Relaxed structures: RbBa2TaO5

Films of RbBa2TaO5 with (100) faces were cut to different thicknesses. Each has the bulk's composition, and bare surfaces. Indices refer to the conventional cell of the ordered crystal (Immm). The in-plane lattice was held at the bulk's, and all atoms relaxed.

The (100) surface of RbBa2TaO5 (Immm), 4.0 Å film, relaxed in HSE06 (VASP):
18
Lattice="12.0313 0 0 0 6.5324 0 0 0 15.0228" pbc="T T F"
O 6.016 0 5.034
Rb 6.016 3.266 5.469
Ba 2.544 0 6.58
Ba 9.487 0 6.58
Ta 6.016 0 6.835
O 4.614 1.357 7.249
O 7.417 1.357 7.249
O 4.614 5.176 7.249
O 7.417 5.176 7.249
O 1.401 1.91 7.774
O 10.63 1.91 7.774
O 1.401 4.623 7.774
O 10.63 4.623 7.774
Ta 0 3.266 8.188
Ba 3.472 3.266 8.443
Ba 8.56 3.266 8.443
Rb 0 0 9.553
O 0 3.266 9.989

The (100) surface of RbBa2TaO5 (Immm), 4.0 Å film, relaxed in PBEsol (VASP):
18
Lattice="11.9984 0 0 0 6.4742 0 0 0 15.0228" pbc="T T F"
O 5.999 0 5.063
Rb 5.999 3.237 5.545
Ba 2.563 0 6.549
Ba 9.435 0 6.549
Ta 5.999 0 6.874
O 4.592 1.36 7.277
O 7.407 1.36 7.277
O 4.592 5.114 7.277
O 7.407 5.114 7.277
O 1.407 1.877 7.745
O 10.591 1.877 7.745
O 1.407 4.597 7.745
O 10.591 4.597 7.745
Ta 0 3.237 8.149
Ba 3.436 3.237 8.474
Ba 8.562 3.237 8.474
Rb 0 0 9.478
O 0 3.237 9.959

The (100) surface of RbBa2TaO5 (Immm), 4.0 Å film, relaxed in r2SCAN (VASP):
18
Lattice="12.0822 0 0 0 6.53 0 0 0 15.0228" pbc="T T F"
O 6.041 0 5.074
Rb 6.041 3.265 5.536
Ba 2.577 0 6.539
Ba 9.506 0 6.539
Ta 6.041 0 6.883
O 4.635 1.363 7.29
O 7.448 1.363 7.29
O 4.635 5.167 7.29
O 7.448 5.167 7.29
O 1.406 1.902 7.733
O 10.676 1.902 7.733
O 1.406 4.628 7.733
O 10.676 4.628 7.733
Ta 0 3.265 8.139
Ba 3.465 3.265 8.484
Ba 8.618 3.265 8.484
Rb 0 0 9.487
O 0 3.265 9.949

The (100) surface of RbBa2TaO5 (Immm), 6.1 Å film, relaxed in HSE06 (VASP):
27
Lattice="12.0313 0 0 0 6.5324 0 0 0 17.0456" pbc="T T F"
Ba 3.211 0 6.431
Ba 8.82 0 6.431
O 6.016 0 6.538
O 1.428 1.915 6.528
O 10.603 1.915 6.528
O 1.428 4.617 6.528
O 10.603 4.617 6.528
Ta 0 3.266 6.624
Rb 6.016 3.266 6.758
Rb 0 0 8.523
Ta 6.016 0 8.523
O 4.5 1.371 8.523
O 7.532 1.371 8.523
O 0 3.266 8.523
Ba 2.729 3.266 8.523
Ba 9.302 3.266 8.523
O 4.5 5.161 8.523
O 7.532 5.161 8.523
Rb 6.016 3.266 10.288
Ta 0 3.266 10.422
O 6.016 0 10.507
O 1.428 1.915 10.518
O 10.603 1.915 10.518
O 1.428 4.617 10.518
O 10.603 4.617 10.518
Ba 3.211 0 10.614
Ba 8.82 0 10.614

The (100) surface of RbBa2TaO5 (Immm), 6.1 Å film, relaxed in PBEsol (VASP):
27
Lattice="11.9984 0 0 0 6.4742 0 0 0 17.0456" pbc="T T F"
Ba 3.218 0 6.448
Ba 8.78 0 6.448
O 5.999 0 6.534
O 1.435 1.881 6.547
O 10.563 1.881 6.547
O 1.435 4.593 6.547
O 10.563 4.593 6.547
Ta 0 3.237 6.625
Rb 5.999 3.237 6.785
Rb 0 0 8.523
Ta 5.999 0 8.523
O 4.48 1.37 8.523
O 7.518 1.37 8.523
O 0 3.237 8.523
Ba 2.708 3.237 8.523
Ba 9.291 3.237 8.523
O 4.48 5.104 8.523
O 7.518 5.104 8.523
Rb 5.999 3.237 10.261
Ta 0 3.237 10.421
O 5.999 0 10.511
O 1.435 1.881 10.499
O 10.563 1.881 10.499
O 1.435 4.593 10.499
O 10.563 4.593 10.499
Ba 3.218 0 10.598
Ba 8.78 0 10.598

The (100) surface of RbBa2TaO5 (Immm), 6.1 Å film, relaxed in r2SCAN (VASP):
27
Lattice="12.0822 0 0 0 6.53 0 0 0 17.0456" pbc="T T F"
Ba 3.228 0 6.423
Ba 8.854 0 6.423
O 6.041 0 6.531
O 1.433 1.907 6.527
O 10.649 1.907 6.527
O 1.433 4.623 6.527
O 10.649 4.623 6.527
Ta 0 3.265 6.619
Rb 6.041 3.265 6.767
Rb 0 0 8.523
Ta 6.041 0 8.523
O 4.522 1.376 8.523
O 7.56 1.376 8.523
O 0 3.265 8.523
Ba 2.742 3.265 8.523
Ba 9.34 3.265 8.523
O 4.522 5.154 8.523
O 7.56 5.154 8.523
Rb 6.041 3.265 10.279
Ta 0 3.265 10.426
O 6.041 0 10.514
O 1.433 1.907 10.519
O 10.649 1.907 10.519
O 1.433 4.623 10.519
O 10.649 4.623 10.519
Ba 3.228 0 10.623
Ba 8.854 0 10.623
